Relaxed crystal structures

Sr2Pd2Tl (Immm), relaxed in r2SCAN:
{"group": "Immm", "cell": {"a": 4.623, "b": 6.008, "c": 9.377}, "sites": [["Tl", "2a", 0, 0, 0], ["Pd", "4h", 0, 0.2311, 0.5], ["Sr", "4j", 0.5, 0, 0.2989]]}

Ba3Pd2Tl (P-3m1), relaxed in r2SCAN:
{"group": "P-3m1", "cell": {"a": 5.633, "c": 6.943}, "sites": [["Tl", "1a", 0, 0, 0], ["Pd", "2d", "1/3", "2/3", 0.2827], ["Ba", "1b", 0, 0, 0.5], ["Ba", "2d", "1/3", "2/3", 0.7999]]}

Ba2Pd3Tl (R-3m), relaxed in r2SCAN:
{"group": "R-3m", "cell": {"a": 6.003, "c": 13.798}, "sites": [["Tl", "3a", 0, 0, 0], ["Pd", "9d", 0.5, 0, 0.5], ["Ba", "6c", 0, 0, 0.3759]]}

BaPdTl (C2/m), relaxed in r2SCAN:
{"group": "I2/m", "cell": {"a": 7.981, "b": 4.616, "c": 9.45, "beta": 82.91}, "sites": [["Ba", "4i", 0.2458, 0, 0.5663], ["Pd", "4i", 0.0517, 0, 0.1359], ["Tl", "4i", 0.4052, 0, 0.1948]]}

RaPdTl (C2/m), relaxed in r2SCAN:
{"group": "I2/m", "cell": {"a": 8.108, "b": 4.605, "c": 9.891, "beta": 85.59}, "sites": [["Ra", "4i", 0.2447, 0, 0.5667], ["Pd", "4i", 0.054, 0, 0.1321], ["Tl", "4i", 0.3989, 0, 0.2023]]}

Ra2Pd3Tl (Cm), relaxed in r2SCAN:
{"group": "Im", "cell": {"a": 7.654, "b": 4.468, "c": 10.242, "beta": 80.55}, "sites": [["Ra", "2a", 0.245, 0, 0.572], ["Ra", "2a", 0.7917, 0, 0.4184], ["Pd", "2a", 0.0467, 0, 0.108], ["Pd", "2a", 0.9527, 0, 0.8614], ["Tl", "2a", 0.3614, 0, 0.2149], ["Pd", "2a", 0.6335, 0, 0.7501]]}

Ra2Pd2AgTl (Cm), relaxed in r2SCAN:
{"group": "Im", "cell": {"a": 7.909, "b": 4.524, "c": 9.922, "beta": 84.87}, "sites": [["Ra", "2a", 0.245, 0, 0.57], ["Ra", "2a", 0.7664, 0, 0.4339], ["Pd", "2a", 0.0415, 0, 0.1339], ["Pd", "2a", 0.9574, 0, 0.8689], ["Tl", "2a", 0.3795, 0, 0.2102], ["Ag", "2a", 0.6183, 0, 0.7883]]}

Ra2Pd2CuTl (Cm), relaxed in r2SCAN:
{"group": "Im", "cell": {"a": 7.813, "b": 4.403, "c": 9.988, "beta": 86.11}, "sites": [["Ra", "2a", 0.245, 0, 0.57], ["Ra", "2a", 0.7729, 0, 0.433], ["Pd", "2a", 0.0437, 0, 0.1468], ["Pd", "2a", 0.9517, 0, 0.8791], ["Tl", "2a", 0.3819, 0, 0.2145], ["Cu", "2a", 0.6468, 0, 0.7651]]}

Ra2Pd2AuTl (Cm), relaxed in r2SCAN:
{"group": "Im", "cell": {"a": 7.871, "b": 4.572, "c": 9.685, "beta": 86.5}, "sites": [["Ra", "2a", 0.245, 0, 0.57], ["Ra", "2a", 0.7668, 0, 0.4391], ["Pd", "2a", 0.0417, 0, 0.1385], ["Pd", "2a", 0.955, 0, 0.8678], ["Tl", "2a", 0.3835, 0, 0.2114], ["Au", "2a", 0.5972, 0, 0.8025]]}

Ra2Pd2PtTl (Cm), relaxed in r2SCAN:
{"group": "Im", "cell": {"a": 7.576, "b": 4.5, "c": 10.329, "beta": 79.88}, "sites": [["Ra", "2a", 0.245, 0, 0.572], ["Ra", "2a", 0.7944, 0, 0.4098], ["Pt", "2a", 0.0489, 0, 0.0949], ["Pd", "2a", 0.9429, 0, 0.8585], ["Tl", "2a", 0.3576, 0, 0.2137], ["Pd", "2a", 0.633, 0, 0.7363]]}
